Relaxed structures from a DFT study of an N vacancy near the interface of Si3N4 on Si(001)

They can include metastable forms and reference structures, such as a clean host or a free molecule. Learned potentials proposed many of the starting structures, and made any amorphous part.

A periodic cell (H36N143Si326, charge +1), relaxed in HSE06:
505
Lattice="11.5491 11.5491 0 -11.5491 11.5491 0 0.5542 0.4135 28.1478" pbc="T T T"
N -0.04 5.071 0.044
Si -4.984 8.931 0.045
Si 6.521 8.915 0.05
H -4.23 14.063 0.022
N -4.588 15.024 0.05
N 6.911 15.075 0.042
N -4.999 10.62 0.109
N 6.538 10.606 0.137
N -0.119 16.596 0.146
H 0.19 6.03 0.272
H 0.135 17.559 0.32
N -7.38 15.554 0.365
N 4.061 15.488 0.469
N -7.371 11.769 0.566
N 4.145 11.754 0.585
Si -1.825 11.999 0.805
Si 9.705 12.015 0.797
Si -1.53 4.567 0.93
Si -1.805 8.47 0.96
Si -1.621 16.142 0.987
Si -1.859 20.02 0.961
Si 2.616 3.517 1.056
Si -8.987 11.548 1.23
Si 2.536 11.511 1.244
Si 2.506 15.023 1.162
Si -5.832 15.346 1.194
Si 5.67 15.345 1.208
Si 2.827 19.283 1.349
Si 2.839 7.728 1.369
Si -5.891 11.405 1.414
Si 5.636 11.399 1.423
Si -6.329 7.824 1.564
Si 5.22 7.816 1.603
Si -1.554 2.384 2.199
Si -1.577 13.931 2.209
Si 2.178 5.655 2.335
Si -1.727 6.383 2.351
Si 2.144 17.217 2.359
Si -1.769 17.959 2.393
Si -5.64 5.799 2.511
Si -1.896 10.202 2.482
Si 9.621 10.213 2.474
Si -5.628 17.335 2.53
Si 2.168 9.641 2.596
Si -9.378 9.66 2.573
Si -9.23 13.417 2.65
Si -5.541 13.462 2.572
Si 6.004 13.46 2.571
Si 2.275 13.354 2.707
Si -5.818 9.673 2.934
Si 5.721 9.681 2.956
Si 0.225 6.047 3.691
Si -3.501 13.713 3.724
Si 8.054 13.718 3.712
Si 0.197 17.608 3.709
Si 0.243 2.165 3.754
Si -3.639 6.048 3.753
Si 0.108 9.881 3.78
Si 0.206 13.704 3.785
Si -3.655 17.608 3.795
Si 0.1 21.436 3.755
Si 3.996 5.762 3.896
Si 3.989 17.32 3.891
Si -3.708 9.85 3.952
Si 7.833 9.857 3.965
Si -7.386 13.484 4.048
Si 4.158 13.476 4.055
Si -7.701 9.739 4.217
Si 3.844 9.737 4.239
Si -3.607 4.081 5.11
Si 0.197 4.107 5.104
Si 0.186 7.917 5.141
Si -3.608 15.628 5.124
Si 0.188 15.66 5.115
Si 0.178 19.484 5.141
Si 0.185 0.237 5.17
Si -3.675 7.881 5.231
Si -3.643 11.821 5.225
Si 0.171 11.78 5.196
Si 7.907 11.832 5.226
Si 3.962 7.695 5.322
Si 7.864 7.897 5.256
Si -7.489 15.471 5.309
Si 4.055 15.473 5.302
Si 3.962 19.252 5.314
Si -7.535 11.676 5.487
Si 4.015 11.676 5.503
Si -1.709 4.058 6.511
Si -1.712 15.608 6.524
Si 2.072 4.029 6.564
Si -5.604 7.838 6.589
Si 2.034 7.844 6.617
Si 5.938 7.843 6.607
Si -1.725 7.853 6.55
Si -1.732 11.729 6.604
Si 9.829 11.739 6.589
Si -5.518 15.581 6.566
Si 2.071 15.582 6.564
Si 6.03 15.582 6.556
Si -1.727 19.413 6.559
Si 2.033 19.4 6.611
Si -5.529 11.737 6.68
Si 6.025 11.741 6.688
Si -9.528 11.753 6.68
Si 2.019 11.757 6.691
Si -1.73 2.153 7.915
Si -1.731 5.945 7.936
Si -1.734 9.765 7.949
Si 9.818 9.778 7.948
Si -1.733 13.7 7.921
Si -1.731 17.501 7.941
Si 2.044 2.152 7.985
Si -5.576 5.933 7.955
Si 2.061 5.93 7.963
Si 5.974 5.933 7.963
Si -9.474 9.771 7.972
Si -5.569 9.756 7.968
Si 2.074 9.769 7.974
Si 5.978 9.762 7.979
Si -5.566 13.695 7.982
Si 2.043 13.707 7.989
Si 5.982 13.702 7.981
Si 2.059 17.485 7.959
Si 0.142 2.149 9.348
Si -3.659 5.947 9.31
Si 0.167 5.929 9.338
Si 4.014 5.957 9.288
Si -3.659 9.738 9.336
Si 7.893 9.744 9.338
Si -7.523 9.774 9.301
Si 4.022 9.779 9.308
Si -7.537 13.702 9.294
Si -3.637 13.7 9.319
Si 4.012 13.708 9.295
Si 7.914 13.701 9.315
Si -3.657 17.5 9.317
Si 0.168 17.483 9.34
Si 4.013 17.508 9.284
Si 0.174 9.743 9.351
Si 0.14 13.7 9.351
Si 0.175 21.297 9.351
Si -7.529 11.732 10.593
Si -3.655 11.731 10.602
Si 0.169 11.724 10.623
Si 4.015 11.739 10.598
Si 7.89 11.736 10.603
Si 11.719 11.725 10.627
Si -3.671 4.066 10.715
Si 0.168 4.058 10.742
Si 4.002 4.069 10.681
Si -3.678 7.818 10.738
Si 0.18 7.815 10.747
Si 4.016 7.848 10.7
Si 7.874 7.824 10.742
Si -3.668 15.616 10.717
Si 0.168 15.611 10.744
Si 3.998 15.622 10.682
Si 0.181 19.369 10.749
Si 4.016 19.396 10.699
Si -5.597 11.768 11.921
Si 5.947 11.775 11.923
Si -1.748 11.671 11.963
Si 9.798 11.672 11.963
Si -9.443 11.752 11.955
Si 2.1 11.759 11.959
Si -5.634 15.632 12.045
Si 5.911 15.632 12.045
Si -1.753 4.069 12.088
Si 2.113 4.076 12.095
Si -5.632 7.826 12.102
Si -1.753 7.782 12.105
Si 2.12 7.83 12.123
Si 5.917 7.833 12.102
Si -1.751 15.62 12.091
Si 2.109 15.628 12.1
Si -1.751 19.334 12.109
Si 2.121 19.38 12.126
Si -1.756 9.758 13.35
Si -5.573 9.868 13.279
Si 2.07 9.86 13.327
Si 5.97 9.876 13.281
Si -1.738 13.605 13.265
Si 9.8 13.606 13.265
Si -5.663 13.67 13.312
Si 5.874 13.675 13.319
Si 2.077 21.406 13.334
Si 2.148 2.099 13.352
Si 9.794 9.761 13.352
Si 2.138 13.654 13.362
Si -1.752 5.914 13.59
Si 2.14 5.926 13.6
Si 5.879 5.913 13.56
Si -1.748 17.465 13.593
Si 2.134 17.477 13.607
Si 5.875 17.458 13.564
Si -3.689 13.56 14.522
Si 7.848 13.568 14.529
Si 0.175 2.021 14.584
Si -7.5 10.02 14.579
Si 4.035 10.033 14.574
Si 0.171 13.581 14.609
Si -3.686 9.734 14.677
Si 7.86 9.743 14.674
Si 0.153 9.784 14.708
Si 0.157 21.327 14.71
Si -7.52 13.732 14.789
Si 4.015 13.738 14.802
Si -3.742 5.836 14.919
Si -3.739 17.393 14.917
Si 0.208 5.92 14.978
Si 0.206 17.472 14.994
Si 4.023 5.919 15.115
Si 4.016 17.466 15.12
Si -3.699 11.714 15.924
Si 7.838 11.722 15.926
Si -7.442 8.213 15.975
Si 4.098 8.224 15.963
Si 0.085 11.727 16.024
Si 11.644 11.726 16.012
Si 0.157 3.786 16.088
Si -3.787 7.859 16.141
Si 7.769 7.87 16.137
Si -7.525 11.827 16.14
Si 3.992 11.832 16.148
Si -3.674 15.28 16.065
Si 0.154 15.343 16.125
Si 7.848 15.282 16.084
Si 0.277 7.979 16.23
Si 0.28 19.529 16.246
Si -7.546 15.335 16.575
Si 3.976 15.342 16.591
H -1.943 9.802 17.141
H 9.615 9.815 17.118
Si -1.765 3.145 17.277
Si -1.815 8.308 17.289
Si -1.869 12.229 17.288
Si 9.684 12.23 17.269
Si -1.77 14.701 17.31
Si -1.815 19.873 17.302
Si 5.895 8.526 17.438
Si 2.329 8.689 17.384
Si -5.503 11.682 17.404
Si 6.017 11.694 17.395
Si -9.558 11.784 17.393
Si 1.96 11.794 17.427
Si 2.343 20.225 17.397
Si -5.652 8.513 17.461
Si -5.34 14.717 17.634
Si 1.801 3.301 17.713
Si 6.153 14.749 17.659
Si 1.777 14.845 17.77
N -5.464 10.11 18.177
N 6.075 10.119 18.168
N -9.444 10.244 18.255
N 2.086 10.247 18.27
N 1.626 1.638 18.469
N 2.739 7.435 18.527
N -5.2 13.07 18.481
N 6.266 13.088 18.474
N 1.556 13.185 18.525
N 2.756 18.981 18.555
N 5.63 7.345 18.684
N -5.909 7.359 18.736
H -5.194 6.64 18.79
H 6.364 6.65 18.765
N -1.76 3.971 18.877
N 1.309 4.518 18.916
H 0.012 7.193 18.889
H -4.729 10.062 18.891
H 6.823 10.08 18.868
N -1.774 15.521 18.915
N -4.873 15.82 18.936
H 0.029 18.75 18.9
N 6.639 15.862 18.961
N 1.309 16.033 19.006
Si 4.154 6.814 19.349
N 3.982 5.076 19.363
Si -1.647 11.127 19.401
Si 9.937 11.167 19.385
N 4.004 16.645 19.449
Si 4.165 18.38 19.412
N -0.415 21.445 19.437
Si 1.338 7.327 19.526
N -0.434 9.879 19.452
Si -1.722 8.68 19.597
Si 1.347 18.897 19.551
Si -1.732 20.285 19.608
Si -3.334 4.036 19.683
Si -0.231 4.226 19.747
Si 1.225 10.144 19.794
Si -3.326 15.596 19.758
Si -0.259 15.791 19.796
Si 1.248 21.705 19.787
Si 0.796 1.365 20.036
N -2.813 10.025 20.107
N 8.751 10.101 20.11
Si 0.705 12.913 20.09
Si -6.212 15.806 20.091
Si 2.45 4.879 20.227
N 10.686 12.421 20.213
Si -5.107 13.239 20.243
Si 6.402 13.232 20.232
Si 5.358 15.842 20.199
N -0.957 12.382 20.301
Si 2.461 16.459 20.278
H -1.577 13.184 20.355
H 10.07 13.199 20.414
N 0.519 2.921 20.649
N 1.608 8.721 20.553
N 7.82 14.146 20.634
N 1.634 20.293 20.559
N -6.456 14.223 20.676
N 5.09 14.248 20.717
N 0.358 14.455 20.728
N 1.737 6.321 20.8
N -9.94 11.541 20.801
N 1.544 11.533 20.826
N -3.747 14.205 20.769
N 1.736 17.895 20.83
H -7.543 10.248 20.891
H 3.979 10.186 20.936
N -2.235 7.725 20.983
H 6.133 8.701 21.039
N -2.261 19.35 20.987
N -3.163 5.015 21.099
N 4.145 7.181 21.113
H -5.435 8.614 21.104
N -3.172 16.634 21.121
N 4.15 18.722 21.189
N -0.601 5.045 21.26
N -0.627 16.667 21.286
H -5.009 17.34 21.385
Si 2.576 7.71 21.507
N -5.541 12.098 21.514
N 5.98 12.122 21.536
N -5.768 16.679 21.479
Si 2.576 19.283 21.54
Si -3.196 9.159 21.57
Si 8.352 9.256 21.592
H 6.524 17.307 21.622
Si -1.956 6.109 21.678
N 6.625 9.253 21.738
N 5.765 16.643 21.674
Si -1.989 17.751 21.689
N 3.118 4.365 21.756
N -4.915 9.2 21.755
N 3.07 15.93 21.825
N -7.55 10.401 21.899
N 3.978 10.415 21.929
Si -0.281 3.475 22.039
Si 8.32 15.102 22.009
Si 4.314 5.703 22.086
Si -6.66 13.324 22.142
Si -0.372 15.141 22.11
Si -8.893 11.479 22.231
Si 2.63 11.488 22.22
Si 4.871 13.347 22.176
Si -3.441 15.267 22.169
Si 4.275 17.255 22.215
Si -5.836 10.563 22.296
Si 5.7 10.589 22.322
N -1.739 2.749 22.39
H 0.072 8.568 22.373
N -8.362 13.123 22.374
N 3.145 13.134 22.377
H 0.082 20.316 22.457
N -1.894 14.607 22.665
Si 2.548 3.127 22.824
H -0.59 11.557 22.751
H 10.991 11.594 22.838
Si 2.477 14.669 22.842
N -0.226 19.555 23.047
N -0.192 7.891 23.076
N 2.463 8.088 23.099
N 2.416 19.633 23.129
N 0.87 3.081 23.201
N -2.533 9.463 23.208
N 8.973 9.583 23.219
N 0.781 14.618 23.24
N -2.264 6.38 23.412
N -2.281 18.067 23.422
N -4.139 15.882 23.637
N -0.792 11.81 23.724
N 8.022 15.332 23.72
N 4.481 5.805 23.783
Si -1.691 8.003 23.828
N 2.018 10.837 23.777
N -9.46 10.854 23.802
N 10.877 11.548 23.849
N -3.291 12.398 23.808
Si -1.88 13.348 23.796
N -6.066 13.58 23.8
N 5.42 13.571 23.837
Si -1.713 19.703 23.816
Si 1.185 7.399 23.939
N 8.235 12.508 23.927
Si 9.154 13.961 23.934
N 4.215 17.493 23.922
Si 1.102 19.002 23.949
N -5.457 10.805 24.005
N 6.052 10.811 24.035
N 1.581 5.789 24.064
N 1.348 17.358 24.133
H 4.491 7.942 24.205
Si -2.447 10.921 24.173
Si 9.217 11.079 24.217
Si 2.675 9.257 24.309
H 4.415 19.481 24.252
Si 2.66 20.818 24.321
N 3.154 3.524 24.369
Si -4.93 12.423 24.427
N 3.044 15.077 24.394
Si -5.566 16.632 24.381
H 0.858 5.209 24.482
Si -3.144 5.296 24.49
Si 6.583 12.428 24.476
Si -3.171 17.079 24.53
H 0.597 16.873 24.617
Si 3.076 5.225 24.691
N -7.253 8.837 24.693
N 4.298 8.783 24.743
Si 0.514 2.793 24.828
Si 0.814 11.609 24.777
Si 2.824 16.764 24.763
Si 0.803 23.12 24.781
N -4.495 6.261 24.908
Si 0.512 14.355 24.9
Si 5.491 17.183 25.022
N -4.599 17.9 25.018
N -1.19 2.583 25.063
Si -7.034 14.323 25.084
Si 4.448 14.342 25.081
N -1.183 13.974 25.151
N 1.421 8.445 25.315
Si -5.977 9.755 25.29
Si 5.553 9.751 25.329
N 1.389 20.02 25.33
N 1.34 1.513 25.52
N -1.437 8.368 25.542
N 1.349 13.055 25.535
N -1.466 19.961 25.546
N -6.176 15.703 25.702
N -2.755 10.766 25.848
N 5.22 15.687 25.789
N 0.506 4.158 25.869
N 8.738 10.766 25.87
N -2.382 4.901 26.015
N 0.375 15.669 25.955
N -2.426 16.467 25.967
N 0.28 10.739 26.084
Si -1.138 3.79 26.244
Si 0.116 9.046 26.229
N -4.932 12.54 26.165
N 6.563 12.545 26.215
Si -1.282 15.261 26.223
N 0.338 22.302 26.155
N -4.556 8.804 26.288
N -7.57 13.266 26.31
N 3.933 13.294 26.343
Si 0.089 20.627 26.261
N 3.033 5.452 26.426
N 6.865 8.766 26.356
Si 8.75 9.145 26.363
Si -2.727 9.157 26.37
Si -4.771 7.042 26.46
N -6.77 10.567 26.526
N 4.695 10.589 26.512
N 2.814 16.89 26.503
Si 6.495 6.927 26.552
N 5.195 18.06 26.569
Si -9.197 13.293 26.926
Si 4.694 5.188 26.958
H -7.481 10.032 27.001
H 4.022 10.042 27.03
Si -3.536 11.905 27.032
Si 7.984 11.902 27.049
Si -6.467 12.164 27.003
Si 5.03 12.174 27.017
Si 2.329 13.277 26.976
Si 1.575 4.67 27.094
Si 4.442 16.607 27.078
Si 1.42 16.144 27.201
H -1.154 3.26 27.613
H -1.421 14.822 27.61
Si -2.92 5.077 27.682
N -3.742 6.562 27.702
Si -2.95 16.639 27.666
N -3.883 18.054 27.725
Si 0.43 11.092 27.792
Si 0.447 22.658 27.832
N 2.187 3.257 27.858
N -2.492 12.828 27.887
N 9.035 12.854 27.879
N 0.054 9.278 27.983
N -9.509 11.932 27.994
N 2.026 11.878 27.988
N 2.068 14.741 27.957
N 0.02 20.83 28.02
H -3.179 7.297 28.114
H 3.032 8.322 28.078
N 8.797 8.921 28.067
N -2.698 8.979 28.073
H 7.794 14.518 28.124
H -3.326 18.824 28.091
H 3.008 19.868 28.063
